Relaxed surfaces of Zr3Se2 (I4/mmm)

Miller indices refer to the conventional cell with roughly a = 3.6 Å, c = 15.9 Å. A slab's termination, or an adsorbate's site, needn't be the most stable one. Unless it was free, the lattice is the bulk crystal's, which may come from another functional.

A (001) slab (4 Se and 6 Zr atoms), relaxed in r2SCAN+rVV10:
10
Lattice="3.6259 0 0 0 3.6259 0 0 0 28.8826" pbc="T T F"
Se 0 0 7.505
Zr 1.813 1.813 8.509
Zr 0 0 10.345
Zr 1.813 1.813 12.221
Se 0 0 13.17
Se 1.813 1.813 15.713
Zr 0 0 16.661
Zr 1.813 1.813 18.538
Zr 0 0 20.373
Se 1.813 1.813 21.377

A (112) slab (12 Se and 18 Zr atoms), relaxed in r2SCAN+rVV10:
30
Lattice="5.1277 0 0 0 8.6194 0 0 0 28.9207" pbc="T T F"
Se 0 4.879 7.279
Zr 2.564 5.652 7.93
Zr 0 7.117 8.76
Se 0 1.183 8.926
Zr 2.564 0.223 9.006
Se 2.564 3.682 9.82
Zr 0 4.503 10.17
Zr 2.564 6.39 10.841
Zr 0 8.313 11.459
Se 2.564 0.509 11.68
Se 0 2.856 12.345
Zr 2.564 3.794 12.627
Zr 0 5.574 13.27
Zr 2.564 7.382 13.835
Se 0 8.281 14.161
Se 2.564 2.094 14.759
Zr 0 2.993 15.086
Zr 2.564 4.801 15.651
Zr 0 6.581 16.294
Se 2.564 7.519 16.575
Se 0 1.247 17.241
Zr 2.564 2.062 17.462
Zr 0 3.985 18.08
Zr 2.564 5.872 18.75
Se 0 6.694 19.101
Zr 0 1.533 19.915
Se 2.564 0.573 19.994
Zr 2.564 3.258 20.161
Zr 0 4.724 20.99
Se 2.564 5.496 21.641

A (118) slab (14 Se and 21 Zr atoms), relaxed in r2SCAN+rVV10:
35
Lattice="5.1277 0 0 2.5639 13.149 0 0 0 29.0368" pbc="T T F"
Se 5.128 9.153 7.721
Zr 2.564 9.46 8.7
Se 2.564 6.77 9.161
Zr 5.128 7.29 9.956
Zr 5.128 10.215 10.181
Se 5.128 4.683 10.714
Zr 2.564 11.487 11.423
Zr 2.564 5.318 11.531
Zr 2.564 8.415 11.512
Se 5.128 12.294 11.804
Se 2.564 2.677 12.207
Zr 5.128 3.247 13.032
Zr 5.128 6.373 13.03
Zr 5.128 9.593 13.098
Se 5.128 0.585 13.676
Se 2.564 10.117 13.742
Zr 2.564 1.122 14.473
Zr 2.564 4.302 14.518
Zr 2.564 7.481 14.563
Se 5.128 11.635 15.295
Se 5.128 8.019 15.361
Zr 2.564 12.159 15.939
Zr 5.128 2.23 16.007
Zr 5.128 5.356 16.005
Se 2.564 5.926 16.83
Se 2.564 9.458 17.232
Zr 2.564 0.188 17.524
Zr 2.564 3.285 17.506
Zr 5.128 10.265 17.614
Se 5.128 3.92 18.323
Zr 2.564 11.537 18.856
Zr 5.128 1.313 19.081
Se 2.564 1.833 19.876
Zr 5.128 12.292 20.337
Se 2.564 12.599 21.316

A (116) slab (12 Se and 18 Zr atoms), relaxed in r2SCAN+rVV10:
30
Lattice="5.1277 0 0 0 11.2642 0 0 0 28.2257" pbc="T T F"
Se 0 10.637 7.617
Zr 2.564 11.069 8.543
Se 2.564 8.466 9.353
Zr 0 0.759 9.914
Zr 0 9.099 10.085
Zr 2.564 2.186 10.977
Se 0 3.04 11.237
Se 0 6.62 11.161
Zr 2.564 10.419 11.466
Zr 2.564 7.326 11.883
Zr 0 0.527 12.886
Se 2.564 4.767 12.886
Zr 0 8.548 13.268
Se 2.564 1.144 13.459
Zr 0 5.405 13.615
Zr 2.564 9.89 14.61
Se 0 2.886 14.767
Zr 2.564 6.747 14.958
Zr 2.564 3.504 15.34
Se 0 10.528 15.34
Zr 0 7.969 16.343
Zr 0 4.876 16.76
Se 2.564 0.99 16.989
Se 2.564 8.675 17.064
Zr 0 1.844 17.248
Zr 2.564 6.195 18.14
Zr 2.564 3.272 18.312
Se 0 6.828 18.873
Zr 0 4.226 19.683
Se 2.564 4.658 20.609

A (213) slab (28 Se and 42 Zr atoms), relaxed in r2SCAN+rVV10:
70
Lattice="8.6194 0 0 1.5253 16.1434 0 0 0 25.8852" pbc="T T F"
Se 5.924 0.134 8.036
Se 3.152 3.009 7.971
Zr 2.847 13.687 8.011
Zr 2.177 5.476 8.065
Se 3.839 11 8.082
Zr 0.084 0.15 8.265
Se 0.814 7.801 8.284
Zr 7.819 5.786 9.029
Zr 8.376 13.943 8.992
Zr 3.015 0.538 9.062
Zr 0.707 2.949 9.242
Zr 3.115 8.697 9.368
Zr 1.52 11.373 9.405
Se 4.209 6.24 9.645
Se 7.468 11.429 9.647
Se 6.657 3.509 9.681
Se 4.952 14.104 9.697
Zr 7.061 0.961 10.49
Zr 8.351 8.983 10.479
Zr 3.386 3.769 10.709
Zr 1.516 6.332 10.738
Zr 4.078 11.834 10.836
Zr 2.245 14.575 10.752
Se 4.262 1.248 11.298
Se 4.987 9.303 11.278
Se 7.404 6.681 11.484
Se 8.085 14.66 11.533
Zr 1.431 1.416 11.901
Zr 8.247 4.105 11.974
Zr 8.99 12.163 12.024
Zr 2.25 9.638 12.157
Zr 4.073 6.952 12.345
Zr 4.928 14.999 12.317
Se 5.037 4.428 12.797
Se 5.785 12.459 12.828
Se 7.411 1.767 13.057
Se 8.159 9.799 13.088
Zr 9.122 7.275 13.54
Zr 9.792 15.371 13.568
Zr 2.325 4.588 13.728
Zr 4.205 2.064 13.861
Zr 4.948 10.121 13.911
Zr 3.145 12.81 13.985
Se 5.791 7.545 14.401
Se 6.635 15.71 14.353
Se 8.208 4.924 14.608
Se 8.933 12.978 14.587
Zr 0.498 2.393 15.049
Zr 3.06 7.895 15.147
Zr 3.856 15.795 15.133
Zr 1.19 10.457 15.176
Zr 4.844 5.244 15.407
Zr 6.134 13.266 15.396
Se 8.244 0.122 16.188
Se 5.727 2.797 16.238
Se 8.986 7.986 16.24
Se 6.538 10.717 16.204
Zr 3.055 2.854 16.48
Zr 1.461 5.529 16.517
Zr 3.869 11.278 16.643
Zr 1.56 13.688 16.824
Zr 4.819 0.284 16.893
Zr 5.376 8.44 16.856
Se 3.762 6.425 17.602
Zr 4.491 14.076 17.62
Se 0.737 3.226 17.803
Zr 2.399 8.751 17.82
Se 7.271 14.093 17.849
Zr 1.729 0.54 17.874
Se 1.423 11.218 17.914

A (110) slab (12 Se and 18 Zr atoms), relaxed in r2SCAN+rVV10:
30
Lattice="5.1277 0 0 -2.5639 8.2293 0 0 0 27.8194" pbc="T T F"
Se 0 2.605 7.207
Se 2.564 5.624 7.207
Zr 2.564 1.706 7.582
Zr 0 6.523 7.582
Zr 0 0 7.895
Se 2.564 2.889 10.017
Se 0 5.34 10.017
Zr 2.564 0 10.093
Zr 0 2.008 10.071
Zr 2.564 6.221 10.071
Zr 2.564 1.888 12.62
Se 0 2.852 12.648
Se 2.564 5.377 12.648
Zr 0 6.342 12.62
Zr 0 0 12.66
Zr 2.564 0 15.16
Zr 0 1.888 15.199
Se 2.564 2.852 15.171
Se 0 5.377 15.171
Zr 2.564 6.342 15.199
Zr 0 0 17.727
Zr 2.564 2.008 17.748
Zr 0 6.221 17.748
Se 0 2.889 17.802
Se 2.564 5.34 17.802
Zr 2.564 0 19.925
Zr 0 1.706 20.237
Zr 2.564 6.523 20.237
Se 2.564 2.605 20.613
Se 0 5.624 20.613

A (314) slab (20 Se and 30 Zr atoms), relaxed in r2SCAN+rVV10:
50
Lattice="8.6194 0 0 1.5253 11.3641 0 0 0 25.9432" pbc="T T F"
Se 9.362 8.173 7.708
Zr 7.969 10.481 7.803
Se 5.459 1.548 8.062
Se 2.691 4.393 8.553
Zr 8.527 4.345 8.727
Zr 2.352 10.064 8.718
Zr 7.172 7.027 8.795
Zr 7.905 1.411 9.335
Se 5.965 9.472 9.264
Zr 5.63 3.839 9.487
Se 1.974 0.855 9.689
Zr 1.785 6.658 9.71
Zr 8.64 9.274 10.346
Se 5.163 6.294 10.488
Zr 5.244 0.416 10.682
Zr 1.53 3.268 10.833
Se 2.752 8.837 11.016
Zr 7.882 5.723 11.354
Se 4.364 2.844 11.629
Zr 6.082 8.452 11.864
Zr 1.873 11.321 11.863
Zr 7.186 2.585 12.166
Se 1.982 5.562 12.19
Se 5.151 10.892 12.655
Zr 5.272 5.048 12.951
Zr 9.679 7.985 12.992
Se 1.181 2.141 13.288
Se 4.35 7.471 13.753
Zr 7.765 10.447 13.777
Zr 4.458 1.712 14.08
Zr 8.869 4.581 14.08
Se 1.968 10.189 14.314
Zr 7.069 7.309 14.589
Se 3.58 4.195 14.927
Zr 4.801 9.765 15.111
Zr 8.181 1.253 15.261
Se 1.169 6.738 15.455
Zr 6.311 3.759 15.597
Zr 4.547 6.375 16.233
Se 2.832 0.814 16.255
Zr 9.321 9.193 16.457
Zr 5.521 0.258 16.609
Se 8.986 3.561 16.679
Zr 7.779 6.006 17.148
Zr 3.98 2.969 17.225
Zr 6.424 8.687 17.216
Se 3.64 8.639 17.39
Se 7.967 0.121 17.881
Zr 6.982 2.552 18.14
Se 5.588 4.859 18.235
